Relaxed structures: Im-3m Li(100) on P63/mmc NiAs(10-10)

6 cells of Li(100) on 4 of NiAs(10-10), with [01-1] along [0001]; the film is strained by +1.8% and −2.5% in the plane and +1.1% along its normal. The learned potential PET-MAD placed the film on the substrate, for up to three pairs of terminations. DFT then relaxed up to 6 Å on each side of the interface, with the rest of the substrate held and the rest of the film rigid, and the same atoms of each slab alone.

The interface (As32Li42Ni32), relaxed in r2SCAN+rVV10:
106
Lattice="0 4.9992 0 -14.3738 0 0 0 0 35.84" pbc="T T F"
As -10.781 1.246 6.725
As -7.188 1.246 6.725
As -3.594 1.246 6.725
As 0 1.246 6.725
Ni -12.58 0.036 7.78
Ni -8.987 0.036 7.78
Ni -5.393 0.036 7.78
Ni -1.8 0.036 7.78
Ni -12.576 2.457 7.777
Ni -8.983 2.457 7.777
Ni -5.39 2.457 7.777
Ni -1.796 2.457 7.777
As -10.782 3.748 8.574
As -7.189 3.748 8.574
As -3.595 3.748 8.574
As -0.002 3.748 8.574
As -12.577 1.25 9.768
As -8.983 1.25 9.768
As -5.39 1.25 9.768
As -1.797 1.25 9.768
Ni -10.779 2.506 10.736
Ni -7.186 2.506 10.736
Ni -3.592 2.506 10.736
Ni 0.001 2.506 10.736
Ni -10.781 4.992 10.736
Ni -7.188 4.992 10.736
Ni -3.595 4.992 10.736
Ni -0.001 4.992 10.736
As -12.577 3.749 11.763
As -8.984 3.749 11.763
As -5.39 3.749 11.763
As -1.797 3.749 11.763
As -10.78 1.25 12.8
As -7.187 1.25 12.8
As -3.594 1.25 12.8
As 0 1.25 12.8
Ni -8.996 0.006 13.82
Ni -5.386 0.003 13.795
Ni -12.558 2.495 13.829
Ni -8.984 2.515 13.826
Ni -5.38 2.516 13.824
Ni -1.823 2.497 13.824
Ni -1.759 4.993 13.839
Ni -12.615 4.991 13.864
As -7.178 3.768 14.809
As -3.591 3.792 14.833
As -0.004 3.649 14.875
As -10.793 3.761 14.858
As -5.376 1.248 15.853
As -12.584 1.304 15.948
As -8.987 1.271 15.894
As -1.809 1.276 15.928
Ni -0.009 0.002 16.774
Ni -7.165 2.505 16.821
Ni -3.639 2.528 16.835
Ni -7.145 4.998 16.84
Ni -10.767 0.04 16.867
Ni -10.761 2.564 16.922
Ni -3.643 4.988 16.896
Ni -0.015 2.492 17.078
As -8.894 3.799 17.819
As -1.825 3.821 17.966
As -5.421 3.677 18.082
As -12.658 3.837 18.15
Li -5.433 1.155 18.368
Li -8.841 1.342 18.511
Li -12.257 1.382 18.611
Li -2.357 1.386 18.578
Li -0.14 0.283 19.229
Li -10.548 4.098 19.417
Li -3.466 4.226 19.837
Li -0.404 2.788 19.923
Li -7.496 4.254 19.915
Li -5.457 2.356 20.597
Li -10.409 1.778 20.94
Li -12.59 4.301 20.889
Li -2.906 1.965 22.045
Li -0.91 4.66 22.155
Li -12.942 1.857 22.254
Li -7.824 1.925 22.259
Li -5.408 4.709 22.264
Li -10.051 4.393 22.395
Li -10.263 2.01 24.088
Li -5.472 2.01 24.088
Li -0.681 2.01 24.088
Li -12.659 4.51 24.088
Li -7.868 4.51 24.088
Li -3.076 4.51 24.088
Li -12.662 2.014 25.79
Li -7.871 2.014 25.79
Li -3.079 2.014 25.79
Li -10.266 4.513 25.79
Li -5.475 4.513 25.79
Li -0.684 4.513 25.79
Li -10.267 2.019 27.488
Li -5.476 2.019 27.488
Li -0.684 2.019 27.488
Li -12.663 4.519 27.488
Li -7.871 4.519 27.488
Li -3.08 4.519 27.488
Li -12.666 2.022 29.354
Li -7.875 2.022 29.354
Li -3.083 2.022 29.354
Li -10.27 4.521 29.354
Li -5.479 4.521 29.354
Li -0.688 4.521 29.354

The strained slab of Im-3m Li(100) alone (Li42), relaxed in r2SCAN+rVV10:
42
Lattice="0 4.9992 0 -14.3738 0 0 0 0 24" pbc="T T F"
Li -3.109 2.037 6.744
Li -0.71 4.532 6.744
Li -12.691 2.034 6.754
Li -7.893 2.039 6.763
Li -10.288 4.534 6.76
Li -5.509 4.542 6.76
Li -10.303 2.028 8.621
Li -5.492 2.038 8.614
Li -0.72 2.027 8.608
Li -12.691 4.528 8.609
Li -7.891 4.537 8.628
Li -3.102 4.535 8.607
Li -12.695 2.028 10.305
Li -7.894 2.033 10.299
Li -3.109 2.025 10.308
Li -10.294 4.516 10.303
Li -5.495 4.526 10.308
Li -0.713 4.517 10.297
Li -10.292 2.02 11.989
Li -5.501 2.02 11.989
Li -0.709 2.02 11.989
Li -12.688 4.52 11.989
Li -7.896 4.52 11.989
Li -3.105 4.52 11.989
Li -12.691 2.024 13.692
Li -7.899 2.024 13.692
Li -3.108 2.024 13.692
Li -10.295 4.523 13.692
Li -5.504 4.523 13.692
Li -0.712 4.523 13.692
Li -10.296 2.029 15.39
Li -5.504 2.029 15.39
Li -0.713 2.029 15.39
Li -12.691 4.528 15.39
Li -7.9 4.528 15.39
Li -3.109 4.528 15.39
Li -12.695 2.032 17.256
Li -7.903 2.032 17.256
Li -3.112 2.032 17.256
Li -10.299 4.531 17.256
Li -5.508 4.531 17.256
Li -0.716 4.531 17.256
